Relaxed structures from a DFT study of these cases:
- F in place of one Ti atom 1.0 Å below the Si-terminated C49-TiSi2(021) surface; axes a < c < b
- F in place of one Ti atom 1.3 Å below the Si-terminated C49-TiSi2(021) surface; axes a < c < b
- F in place of one Ti atom 4.2 Å below the Si-terminated C49-TiSi2(021) surface; axes a < c < b
- F in place of one Ti atom 4.5 Å below the Si-terminated C49-TiSi2(021) surface; axes a < c < b

They can include metastable forms, forms that only their symmetry keeps from distorting, and reference structures, such as a clean host or a free molecule. Many lattices were held, and may come from another functional. Learned potentials proposed many of the starting structures, and made any amorphous part.

A slab (1 F, 48 Si and 23 Ti atoms), relaxed in rev-vdW-DF2 with the first 24 atoms held:
72
Lattice="9.3262 0 0 -3.2944 8.7249 0 0 0 25.3" pbc="T T F"
Si 5.663 0.383 5.5
Si 7.674 3.291 5.5
Si 0.358 6.2 5.5
Si 3.088 2.163 5.871
Si 5.099 5.072 5.871
Si -2.217 7.98 5.871
Ti 8.273 0.728 6.526
Ti 0.958 3.636 6.526
Ti 2.968 6.545 6.526
Ti 5.544 2.615 6.798
Ti -1.771 5.523 6.798
Ti 0.239 8.431 6.798
Si 1.403 1.179 7.454
Si 3.414 4.087 7.454
Si 5.425 6.996 7.454
Si 6.144 0.051 7.824
Si 8.154 2.959 7.824
Si 0.839 5.868 7.824
Si 4.296 1.328 8.66
Si 6.307 4.237 8.66
Si -1.009 7.145 8.66
Si 9.037 0.2 9.031
Si 1.721 3.109 9.031
Si 3.732 6.017 9.031
Ti 6.909 1.67 9.693
Ti -0.402 4.579 9.701
Ti 1.606 7.484 9.697
Ti 2.176 0.65 10.007
Ti 4.182 3.549 10.007
Ti 6.196 6.463 10.002
Si 0.044 2.119 10.636
Si 2.059 5.025 10.639
Si 4.06 7.935 10.625
Si 4.779 0.983 10.993
Si 6.795 3.898 10.987
Si -0.513 6.812 10.997
Si 4.961 5.161 11.844
Si 2.949 2.254 11.88
Si -2.339 8.073 11.857
Si 7.656 1.138 12.209
Si 0.362 4.068 12.239
Si 2.358 6.971 12.225
Ti 5.539 2.611 12.837
Ti -1.762 5.514 12.842
Ti 0.267 8.435 12.882
Ti 0.792 1.577 13.145
Ti 4.841 7.394 13.082
Ti 2.826 4.507 13.156
Si 7.988 3.05 13.806
Si 6.031 0.119 13.923
Si 0.702 5.993 13.858
Si 3.483 1.888 14.226
Si 5.448 4.852 14.164
Si -1.859 7.71 14.183
Si 8.784 0.21 14.992
Si 1.608 3.16 14.985
Si 3.592 6.251 15.009
Si 6.283 2.133 15.38
Si -1.005 4.976 15.467
Si 1.131 8.027 15.752
Ti 2.073 0.609 15.977
Ti 4.181 3.643 15.963
Ti 6.152 6.488 15.994
Ti -0.522 2.445 16.284
Ti 1.528 5.358 16.307
Si 6.719 3.899 17.02
Si -0.585 6.837 16.995
F 2.232 8.516 16.993
Si 8.886 0.026 17.296
Si 1.852 2.967 17.333
Si 3.868 6.114 17.311
Si 3.881 1.608 17.446

A slab (1 F, 48 Si and 23 Ti atoms), relaxed in rev-vdW-DF2 with the first 24 atoms held:
72
Lattice="9.3262 0 0 -3.2944 8.7249 0 0 0 25.3" pbc="T T F"
Si 5.663 0.383 5.5
Si 7.674 3.291 5.5
Si 0.358 6.2 5.5
Si 3.088 2.163 5.871
Si 5.099 5.072 5.871
Si -2.217 7.98 5.871
Ti 8.273 0.728 6.526
Ti 0.958 3.636 6.526
Ti 2.968 6.545 6.526
Ti 5.544 2.615 6.798
Ti -1.771 5.523 6.798
Ti 0.239 8.431 6.798
Si 1.403 1.179 7.454
Si 3.414 4.087 7.454
Si 5.425 6.996 7.454
Si 6.144 0.051 7.824
Si 8.154 2.959 7.824
Si 0.839 5.868 7.824
Si 4.296 1.328 8.66
Si 6.307 4.237 8.66
Si -1.009 7.145 8.66
Si 9.037 0.2 9.031
Si 1.721 3.109 9.031
Si 3.732 6.017 9.031
Ti 6.912 1.672 9.694
Ti -0.405 4.578 9.705
Ti 1.604 7.485 9.694
Ti 2.177 0.647 10.01
Ti 4.185 3.551 10.01
Ti 6.193 6.464 10.008
Si 0.046 2.118 10.632
Si 2.055 5.026 10.632
Si 4.058 7.94 10.618
Si 4.788 0.988 11.001
Si 6.789 3.899 10.996
Si -0.523 6.813 10.996
Si 2.94 2.266 11.849
Si 4.959 5.162 11.861
Si -2.351 8.079 11.861
Si 7.666 1.154 12.206
Si 0.354 4.054 12.229
Si 2.355 6.962 12.206
Ti 5.553 2.597 12.878
Ti -1.776 5.526 12.855
Ti 0.259 8.429 12.878
Ti 4.829 7.408 13.086
Ti 0.798 1.586 13.154
Ti 2.819 4.51 13.153
Si 8.009 3.076 13.818
Si 0.678 5.962 13.818
Si 6.036 0.125 13.858
Si 3.417 1.936 14.17
Si 5.452 4.846 14.193
Si -1.881 7.729 14.193
Si 8.773 0.24 15
Si 1.586 3.202 15.002
Si 3.602 6.249 14.999
Si 6.309 2.107 15.448
Si 0.985 7.895 15.448
Si -1.05 5.024 15.518
Ti 2.093 0.657 15.954
Ti 4.146 3.627 15.953
Ti 6.1 6.529 15.996
Ti -0.524 2.494 16.307
Ti 1.503 5.426 16.307
Si 4.499 1.188 16.845
Si 6.654 3.948 17.014
Si -0.615 6.922 17.014
Si 8.872 0.049 17.305
Si 1.885 2.996 17.315
Si 3.814 6.226 17.305
F 5.082 0.787 18.315

A slab (1 F, 48 Si and 23 Ti atoms), relaxed in rev-vdW-DF2 with the first 24 atoms held:
72
Lattice="9.3262 0 0 -3.2944 8.7249 0 0 0 25.3" pbc="T T F"
Si 5.663 0.383 5.5
Si 7.674 3.291 5.5
Si 0.358 6.2 5.5
Si 3.088 2.163 5.871
Si 5.099 5.072 5.871
Si -2.217 7.98 5.871
Ti 8.273 0.728 6.526
Ti 0.958 3.636 6.526
Ti 2.968 6.545 6.526
Ti 5.544 2.615 6.798
Ti -1.771 5.523 6.798
Ti 0.239 8.431 6.798
Si 1.403 1.179 7.454
Si 3.414 4.087 7.454
Si 5.425 6.996 7.454
Si 6.144 0.051 7.824
Si 8.154 2.959 7.824
Si 0.839 5.868 7.824
Si 4.296 1.328 8.66
Si 6.307 4.237 8.66
Si -1.009 7.145 8.66
Si 9.037 0.2 9.031
Si 1.721 3.109 9.031
Si 3.732 6.017 9.031
Ti 6.909 1.671 9.701
Ti -0.401 4.575 9.706
Ti 1.604 7.488 9.701
Ti 2.17 0.642 10.003
Ti 4.187 3.559 10.003
Ti 6.195 6.463 10.013
Si 0.045 2.114 10.632
Si 2.059 5.027 10.632
Si 4.063 7.937 10.637
Si 4.776 0.997 10.991
Si 6.791 3.909 10.989
Si -0.531 6.808 10.989
Si 2.934 2.27 11.844
Si 4.987 5.147 11.908
Si -2.326 8.058 11.908
Si 7.681 1.159 12.21
Si 0.353 4.055 12.209
Si 2.356 6.946 12.21
Ti 5.53 2.628 12.837
Ti 0.222 8.44 12.837
Ti -1.762 5.517 12.872
Ti 0.797 1.596 13.146
Ti 2.809 4.508 13.146
Ti 4.827 7.409 13.101
Si 6.001 0.15 13.794
Si 8.017 3.106 13.84
Si 0.653 5.945 13.84
Si 3.441 1.92 14.172
Si 5.538 4.902 14.294
Si -1.902 7.629 14.295
Si 8.921 0.225 15.014
Si 1.597 3.194 14.999
Si 3.667 6.116 15.014
Si 6.317 2.095 15.248
Si 0.998 7.893 15.248
Si -1.006 4.995 15.54
Ti 2.158 0.703 16.021
Ti 4.126 3.55 16.021
Ti -0.538 2.425 16.255
Ti 1.562 5.464 16.255
Ti 3.465 8.351 16.307
F -2.015 5.692 16.679
Si 4.617 1.108 17.038
Si 1.81 3.048 17.306
Si 4.149 5.96 17.314
Si 5.943 8.556 17.314
Si 6.404 2.657 17.513
Si 0.507 7.614 17.515

A slab (1 F, 48 Si and 23 Ti atoms), relaxed in rev-vdW-DF2 with the first 24 atoms held:
72
Lattice="9.3262 0 0 -3.2944 8.7249 0 0 0 25.3" pbc="T T F"
Si 5.663 0.383 5.5
Si 7.674 3.291 5.5
Si 0.358 6.2 5.5
Si 3.088 2.163 5.871
Si 5.099 5.072 5.871
Si -2.217 7.98 5.871
Ti 8.273 0.728 6.526
Ti 0.958 3.636 6.526
Ti 2.968 6.545 6.526
Ti 5.544 2.615 6.798
Ti -1.771 5.523 6.798
Ti 0.239 8.431 6.798
Si 1.403 1.179 7.454
Si 3.414 4.087 7.454
Si 5.425 6.996 7.454
Si 6.144 0.051 7.824
Si 8.154 2.959 7.824
Si 0.839 5.868 7.824
Si 4.296 1.328 8.66
Si 6.307 4.237 8.66
Si -1.009 7.145 8.66
Si 9.037 0.2 9.031
Si 1.721 3.109 9.031
Si 3.732 6.017 9.031
Ti 6.914 1.667 9.697
Ti -0.404 4.577 9.703
Ti 1.607 7.491 9.697
Ti 2.177 0.647 9.998
Ti 4.187 3.561 10.004
Ti 6.193 6.455 10.012
Si 0.051 2.113 10.632
Si 2.061 5.027 10.629
Si 4.068 7.924 10.633
Si 4.784 1.002 10.994
Si 6.788 3.903 10.984
Si -0.518 6.815 10.989
Si 2.944 2.275 11.844
Si 4.999 5.133 11.943
Si -2.345 8.07 11.859
Si 7.674 1.138 12.22
Si 0.353 4.061 12.221
Si 2.347 6.953 12.223
Ti -1.769 5.517 12.843
Ti 0.232 8.455 12.846
Ti 5.556 2.629 12.85
Ti 0.812 1.589 13.134
Ti 2.793 4.514 13.131
Ti 4.828 7.396 13.128
Si 5.991 0.13 13.8
Si 8.017 3.041 13.792
Si 0.653 5.983 13.841
Si 3.482 1.959 14.164
Si -1.904 7.688 14.2
Si 5.634 4.874 14.376
Si 8.919 0.248 15.019
Si 1.596 3.231 14.987
Si 3.674 6.054 15.018
Si 6.292 2.04 15.411
Si -1.175 5.024 15.449
Si 0.974 7.949 15.426
Ti 2.16 0.755 15.91
Ti 4.14 3.589 16.021
Ti -0.543 2.505 16.257
Ti 1.396 5.465 16.341
Ti 3.512 8.296 16.293
Si -1.154 7.045 16.762
Si 4.698 1.056 17.023
Si 6.596 3.757 17.054
Si 1.805 3.054 17.305
Si 3.847 5.904 17.328
Si 6 8.586 17.311
F 0.051 6.375 17.884

A slab (1 F, 48 Si and 23 Ti atoms), relaxed in rev-vdW-DF2 with the first 24 atoms held:
72
Lattice="9.3262 0 0 -3.2944 8.7249 0 0 0 25.3" pbc="T T F"
Si 5.663 0.383 5.5
Si 7.674 3.291 5.5
Si 0.358 6.2 5.5
Si 3.088 2.163 5.871
Si 5.099 5.072 5.871
Si -2.217 7.98 5.871
Ti 8.273 0.728 6.526
Ti 0.958 3.636 6.526
Ti 2.968 6.545 6.526
Ti 5.544 2.615 6.798
Ti -1.771 5.523 6.798
Ti 0.239 8.431 6.798
Si 1.403 1.179 7.454
Si 3.414 4.087 7.454
Si 5.425 6.996 7.454
Si 6.144 0.051 7.824
Si 8.154 2.959 7.824
Si 0.839 5.868 7.824
Si 4.296 1.328 8.66
Si 6.307 4.237 8.66
Si -1.009 7.145 8.66
Si 9.037 0.2 9.031
Si 1.721 3.109 9.031
Si 3.732 6.017 9.031
Ti 6.913 1.67 9.715
Ti -0.426 4.6 9.702
Ti 1.633 7.48 9.741
Ti 2.165 0.645 10.023
Ti 4.18 3.541 10.02
Ti 6.18 6.464 9.996
Si 4.124 7.95 10.541
Si 0.056 2.154 10.624
Si 2.055 4.984 10.622
Si 4.769 0.994 11.007
Si 6.735 3.923 11.007
Si -0.594 6.872 11.008
Si 2.946 2.234 11.897
Si 4.909 5.262 11.902
Si -2.561 8.068 11.886
Si 7.708 1.279 12.209
Si 0.314 4.088 12.24
Si 2.234 6.858 12.199
Ti 5.549 2.587 12.89
Ti -1.813 5.55 12.859
Ti 0.24 8.433 12.906
F 3.721 7.624 12.997
Ti 0.77 1.603 13.154
Ti 2.777 4.453 13.165
Si 7.965 3.117 13.875
Si 0.666 5.998 13.886
Si 5.93 0.29 14.05
Si 5.417 4.842 14.212
Si -1.96 7.752 14.183
Si 3.453 1.903 14.251
Si 8.745 0.252 14.936
Si 1.581 3.17 15.047
Si 3.606 6.11 15.062
Si -1.086 5.039 15.489
Si 6.249 2.191 15.635
Si 0.916 7.904 15.57
Ti 2.055 0.682 16.006
Ti 4.067 3.611 16.063
Ti 6.072 6.534 16.056
Ti -0.561 2.542 16.326
Ti 1.422 5.412 16.34
Ti 3.423 8.352 16.429
Si 4.607 1.076 17.1
Si 6.683 4.064 17.124
Si -0.722 6.882 17.082
Si 9.119 0.174 17.282
Si 1.807 3.009 17.373
Si 3.779 5.889 17.385

A slab (1 F, 48 Si and 23 Ti atoms), relaxed in rev-vdW-DF2 with the first 24 atoms held:
72
Lattice="9.3262 0 0 -3.2944 8.7249 0 0 0 25.3" pbc="T T F"
Si 5.663 0.383 5.5
Si 7.674 3.291 5.5
Si 0.358 6.2 5.5
Si 3.088 2.163 5.871
Si 5.099 5.072 5.871
Si -2.217 7.98 5.871
Ti 8.273 0.728 6.526
Ti 0.958 3.636 6.526
Ti 2.968 6.545 6.526
Ti 5.544 2.615 6.798
Ti -1.771 5.523 6.798
Ti 0.239 8.431 6.798
Si 1.403 1.179 7.454
Si 3.414 4.087 7.454
Si 5.425 6.996 7.454
Si 6.144 0.051 7.824
Si 8.154 2.959 7.824
Si 0.839 5.868 7.824
Si 4.296 1.328 8.66
Si 6.307 4.237 8.66
Si -1.009 7.145 8.66
Si 9.037 0.2 9.031
Si 1.721 3.109 9.031
Si 3.732 6.017 9.031
Ti 6.88 1.687 9.69
Ti -0.44 4.595 9.676
Ti 1.609 7.485 9.677
Ti 2.173 0.653 10.013
Ti 4.165 3.553 10.007
Ti 6.187 6.476 9.992
Si 0.034 2.134 10.623
Si 2.024 5.011 10.594
Si 4.091 7.971 10.592
Si 6.741 3.922 10.984
Si -0.501 6.867 11.024
Si 4.737 0.899 11.066
Si 4.903 5.211 11.84
Si 2.966 2.217 11.937
Si -2.33 8.09 11.896
Si 2.417 6.995 12.067
Si 7.649 1.203 12.202
Si 0.304 4.097 12.181
Ti -1.857 5.553 12.834
Ti 5.487 2.642 12.862
Ti 0.77 1.631 13.149
Ti 2.75 4.594 13.109
Ti 4.747 7.454 13.122
F 0.605 7.688 13.512
Si 7.969 3.124 13.808
Si 0.605 5.947 13.838
Si 6.032 0.299 13.85
Si 5.396 4.868 14.194
Si -1.897 7.83 14.21
Si 3.461 1.772 14.262
Si 8.824 0.339 14.996
Si 1.624 3.239 14.99
Si 3.534 6.166 14.992
Si -1.106 5.105 15.434
Si 6.234 2.214 15.494
Ti 4.079 3.684 16.013
Ti 6.044 6.557 16.01
Ti 1.976 0.802 16.083
Si 0.839 8.119 16.094
Ti -0.579 2.61 16.277
Ti 1.385 5.516 16.303
Ti 3.389 8.421 16.298
Si 6.641 4.084 17.027
Si -0.871 6.832 17.129
Si 4.742 1.402 17.235
Si 9.044 0.199 17.321
Si 1.77 3.133 17.321
Si 3.768 6.009 17.31
